Relaxed structures: Fm-3m MgO(100) on F-43m BeTe(110)

8 cells of MgO(100) on 3 of BeTe(110), with [011] along [001]; the film is strained by +1.2% and −4.6% in the plane and +1.1% along its normal. The learned potential PET-MAD placed the film on the substrate, for up to three pairs of terminations. DFT then relaxed up to 6 Å on each side of the interface, with the rest of the substrate held and the rest of the film rigid, and the same atoms of each slab alone.

The interface (30 Be, 72 Mg, 72 O and 30 Te atoms), relaxed in r2SCAN+rVV10:
204
Lattice="0 5.6448 0 -11.9745 0 0 0 0 51.84" pbc="T T F"
Te -11.969 1.301 6.778
Te -7.978 1.301 6.778
Te -3.986 1.301 6.778
Be -9.974 2.413 7.419
Be -5.982 2.413 7.419
Be -1.991 2.413 7.419
Be -11.972 0.013 8.859
Be -7.981 0.013 8.859
Be -3.989 0.013 8.859
Te -9.976 4.237 8.942
Te -5.985 4.237 8.942
Te -1.993 4.237 8.942
Te -11.973 1.399 10.906
Te -7.981 1.399 10.906
Te -3.99 1.399 10.906
Be -9.977 2.812 10.933
Be -5.985 2.812 10.933
Be -1.994 2.812 10.933
Be -7.983 0 12.903
Be -3.992 0 12.903
Be 0 0 12.903
Te -9.979 4.234 12.903
Te -5.987 4.234 12.903
Te -1.996 4.234 12.903
Te -7.983 1.411 14.899
Te -3.992 1.411 14.899
Te 0 1.411 14.899
Be -9.979 2.822 14.899
Be -5.987 2.822 14.899
Be -1.996 2.822 14.899
Be -7.983 0 16.895
Be -3.992 0 16.895
Be 0 0 16.895
Te -9.979 4.234 16.895
Te -5.987 4.234 16.895
Te -1.996 4.234 16.895
Te -7.983 1.411 18.89
Te -3.992 1.411 18.89
Te 0 1.411 18.89
Be -9.979 2.822 18.89
Be -5.987 2.822 18.89
Be -1.996 2.822 18.89
Te -9.979 4.228 20.884
Te -5.987 4.229 20.882
Te -1.995 4.229 20.883
Be -7.984 5.639 20.862
Be -3.991 5.641 20.865
Be 0.001 5.639 20.862
Te -11.973 1.431 22.851
Te -7.983 1.431 22.853
Te -3.991 1.43 22.863
Be -9.979 2.835 22.904
Be -5.992 2.84 22.906
Be -1.989 2.838 22.905
Be -11.97 5.291 24.401
Be -7.987 5.289 24.401
Be -3.991 5.275 24.401
Te -9.98 4.145 24.966
Te -5.996 4.143 24.973
Te -1.985 4.144 24.971
Mg -10.047 1.079 28.209
Mg -7.047 1.079 28.231
Mg -4.061 1.08 28.248
Mg -1.073 1.079 28.226
O -11.551 2.483 28.177
O -8.543 2.483 28.18
O -5.551 2.483 28.209
O -2.571 2.483 28.206
Mg -10.047 3.893 28.178
Mg -7.048 3.894 28.206
Mg -4.061 3.895 28.233
Mg -1.073 3.894 28.2
O -11.551 5.314 28.159
O -8.542 5.314 28.162
O -5.551 5.314 28.197
O -2.572 5.314 28.193
O -10.048 1.075 30.317
O -7.056 1.075 30.331
O -4.06 1.075 30.342
O -1.064 1.075 30.328
Mg -11.543 2.49 30.311
Mg -8.552 2.489 30.312
Mg -5.559 2.489 30.328
Mg -2.562 2.489 30.326
O -10.048 3.9 30.312
O -7.056 3.9 30.325
O -4.06 3.9 30.337
O -1.065 3.9 30.322
Mg -11.543 5.308 30.311
Mg -8.552 5.308 30.312
Mg -5.559 5.309 30.328
Mg -2.562 5.309 30.326
Mg -10.048 1.077 32.44
Mg -7.057 1.077 32.443
Mg -4.06 1.077 32.446
Mg -1.064 1.077 32.443
O -11.543 2.488 32.441
O -8.553 2.488 32.442
O -5.559 2.488 32.447
O -2.561 2.488 32.447
Mg -10.048 3.899 32.44
Mg -7.056 3.899 32.443
Mg -4.06 3.899 32.446
Mg -1.064 3.899 32.443
O -11.543 5.31 32.442
O -8.553 5.31 32.443
O -5.559 5.31 32.448
O -2.561 5.31 32.447
O -10.048 1.077 34.565
O -7.054 1.077 34.565
O -4.06 1.077 34.565
O -1.067 1.077 34.565
Mg -11.544 2.488 34.565
Mg -8.551 2.488 34.565
Mg -5.557 2.488 34.565
Mg -2.563 2.488 34.565
O -10.048 3.899 34.565
O -7.054 3.899 34.565
O -4.06 3.899 34.565
O -1.067 3.899 34.565
Mg -11.544 5.31 34.565
Mg -8.551 5.31 34.565
Mg -5.557 5.31 34.565
Mg -2.563 5.31 34.565
Mg -10.048 1.077 36.68
Mg -7.054 1.077 36.68
Mg -4.06 1.077 36.68
Mg -1.067 1.077 36.68
O -11.544 2.488 36.68
O -8.551 2.488 36.68
O -5.557 2.488 36.68
O -2.563 2.488 36.68
Mg -10.048 3.899 36.68
Mg -7.054 3.899 36.68
Mg -4.06 3.899 36.68
Mg -1.067 3.899 36.68
O -11.544 5.31 36.68
O -8.551 5.31 36.68
O -5.557 5.31 36.68
O -2.563 5.31 36.68
O -10.048 1.077 38.795
O -7.054 1.077 38.795
O -4.06 1.077 38.795
O -1.067 1.077 38.795
Mg -11.544 2.488 38.795
Mg -8.551 2.488 38.795
Mg -5.557 2.488 38.795
Mg -2.563 2.488 38.795
O -10.048 3.899 38.795
O -7.054 3.899 38.795
O -4.06 3.899 38.795
O -1.067 3.899 38.795
Mg -11.544 5.31 38.795
Mg -8.551 5.31 38.795
Mg -5.557 5.31 38.795
Mg -2.563 5.31 38.795
Mg -10.049 1.077 40.912
Mg -7.056 1.077 40.912
Mg -4.062 1.077 40.912
Mg -1.069 1.077 40.912
O -11.546 2.488 40.894
O -8.552 2.488 40.894
O -5.559 2.488 40.894
O -2.565 2.488 40.894
Mg -10.049 3.899 40.912
Mg -7.056 3.899 40.912
Mg -4.062 3.899 40.912
Mg -1.069 3.899 40.912
O -11.546 5.31 40.894
O -8.552 5.31 40.894
O -5.559 5.31 40.894
O -2.565 5.31 40.894
O -10.05 1.077 43.005
O -7.056 1.077 43.005
O -4.063 1.077 43.005
O -1.069 1.077 43.005
Mg -11.547 2.488 43.023
Mg -8.553 2.488 43.023
Mg -5.56 2.488 43.023
Mg -2.566 2.488 43.023
O -10.05 3.899 43.005
O -7.056 3.899 43.005
O -4.063 3.899 43.005
O -1.069 3.899 43.005
Mg -11.547 5.31 43.023
Mg -8.553 5.31 43.023
Mg -5.56 5.31 43.023
Mg -2.566 5.31 43.023
Mg -10.05 1.077 45.129
Mg -7.057 1.077 45.129
Mg -4.063 1.077 45.129
Mg -1.069 1.077 45.129
O -11.546 2.488 45.142
O -8.553 2.488 45.142
O -5.559 2.488 45.142
O -2.566 2.488 45.142
Mg -10.05 3.899 45.129
Mg -7.057 3.899 45.129
Mg -4.063 3.899 45.129
Mg -1.069 3.899 45.129
O -11.546 5.311 45.142
O -8.553 5.311 45.142
O -5.559 5.311 45.142
O -2.566 5.311 45.142

The strained slab of Fm-3m MgO(100) alone (72 Mg and 72 O atoms), relaxed in r2SCAN+rVV10:
144
Lattice="0 5.6448 0 -11.9745 0 0 0 0 30.24" pbc="T T F"
O -11.543 2.494 6.62
O -8.549 2.494 6.62
O -5.556 2.494 6.62
O -2.562 2.494 6.62
O -11.543 5.316 6.62
O -8.549 5.316 6.62
O -5.556 5.316 6.62
O -2.562 5.316 6.62
Mg -10.046 1.082 6.659
Mg -7.053 1.082 6.659
Mg -4.059 1.082 6.659
Mg -1.065 1.082 6.659
Mg -10.046 3.905 6.659
Mg -7.053 3.905 6.659
Mg -4.059 3.905 6.659
Mg -1.065 3.905 6.659
O -10.046 1.082 8.767
O -7.053 1.082 8.767
O -4.059 1.082 8.767
O -1.065 1.082 8.767
Mg -11.543 2.494 8.76
Mg -8.549 2.494 8.76
Mg -5.556 2.494 8.76
Mg -2.562 2.494 8.76
O -10.046 3.905 8.767
O -7.053 3.905 8.767
O -4.059 3.905 8.767
O -1.065 3.905 8.767
Mg -11.543 5.316 8.76
Mg -8.549 5.316 8.76
Mg -5.556 5.316 8.76
Mg -2.562 5.316 8.76
Mg -10.046 1.082 10.885
Mg -7.052 1.082 10.885
Mg -4.059 1.082 10.885
Mg -1.065 1.082 10.885
O -11.543 2.494 10.885
O -8.549 2.494 10.885
O -5.556 2.494 10.885
O -2.562 2.494 10.885
Mg -10.046 3.905 10.885
Mg -7.052 3.905 10.885
Mg -4.059 3.905 10.885
Mg -1.065 3.905 10.885
O -11.543 5.316 10.885
O -8.549 5.316 10.885
O -5.556 5.316 10.885
O -2.562 5.316 10.885
O -10.046 1.082 13.005
O -7.052 1.082 13.005
O -4.059 1.082 13.005
O -1.065 1.082 13.005
Mg -11.543 2.494 13.005
Mg -8.549 2.494 13.005
Mg -5.555 2.494 13.005
Mg -2.562 2.494 13.005
O -10.046 3.905 13.005
O -7.052 3.905 13.005
O -4.059 3.905 13.005
O -1.065 3.905 13.005
Mg -11.543 5.316 13.005
Mg -8.549 5.316 13.005
Mg -5.555 5.316 13.005
Mg -2.562 5.316 13.005
Mg -10.046 1.082 15.12
Mg -7.052 1.082 15.12
Mg -4.059 1.082 15.12
Mg -1.065 1.082 15.12
O -11.543 2.494 15.12
O -8.549 2.494 15.12
O -5.555 2.494 15.12
O -2.562 2.494 15.12
Mg -10.046 3.905 15.12
Mg -7.052 3.905 15.12
Mg -4.059 3.905 15.12
Mg -1.065 3.905 15.12
O -11.543 5.316 15.12
O -8.549 5.316 15.12
O -5.555 5.316 15.12
O -2.562 5.316 15.12
O -10.046 1.082 17.235
O -7.052 1.082 17.235
O -4.059 1.082 17.235
O -1.065 1.082 17.235
Mg -11.543 2.494 17.235
Mg -8.549 2.494 17.235
Mg -5.555 2.494 17.235
Mg -2.562 2.494 17.235
O -10.046 3.905 17.235
O -7.052 3.905 17.235
O -4.059 3.905 17.235
O -1.065 3.905 17.235
Mg -11.543 5.316 17.235
Mg -8.549 5.316 17.235
Mg -5.555 5.316 17.235
Mg -2.562 5.316 17.235
O -11.544 2.493 19.334
O -8.55 2.493 19.334
O -5.557 2.493 19.334
O -2.563 2.493 19.334
O -11.544 5.316 19.334
O -8.55 5.316 19.334
O -5.557 5.316 19.334
O -2.563 5.316 19.334
Mg -10.048 1.082 19.353
Mg -7.054 1.082 19.353
Mg -4.06 1.082 19.353
Mg -1.067 1.082 19.353
Mg -10.048 3.905 19.353
Mg -7.054 3.905 19.353
Mg -4.06 3.905 19.353
Mg -1.067 3.905 19.353
O -10.048 1.082 21.445
O -7.055 1.082 21.445
O -4.061 1.082 21.445
O -1.067 1.082 21.445
O -10.048 3.905 21.445
O -7.055 3.905 21.445
O -4.061 3.905 21.445
O -1.067 3.905 21.445
Mg -11.545 2.493 21.463
Mg -8.552 2.493 21.463
Mg -5.558 2.493 21.463
Mg -2.565 2.493 21.463
Mg -11.545 5.316 21.463
Mg -8.552 5.316 21.463
Mg -5.558 5.316 21.463
Mg -2.565 5.316 21.463
Mg -10.049 1.083 23.57
Mg -7.055 1.083 23.57
Mg -4.061 1.083 23.57
Mg -1.068 1.083 23.57
O -11.545 2.494 23.583
O -8.551 2.494 23.583
O -5.558 2.494 23.583
O -2.564 2.494 23.583
Mg -10.049 3.905 23.57
Mg -7.055 3.905 23.57
Mg -4.061 3.905 23.57
Mg -1.068 3.905 23.57
O -11.545 5.316 23.583
O -8.551 5.316 23.583
O -5.558 5.316 23.583
O -2.564 5.316 23.583
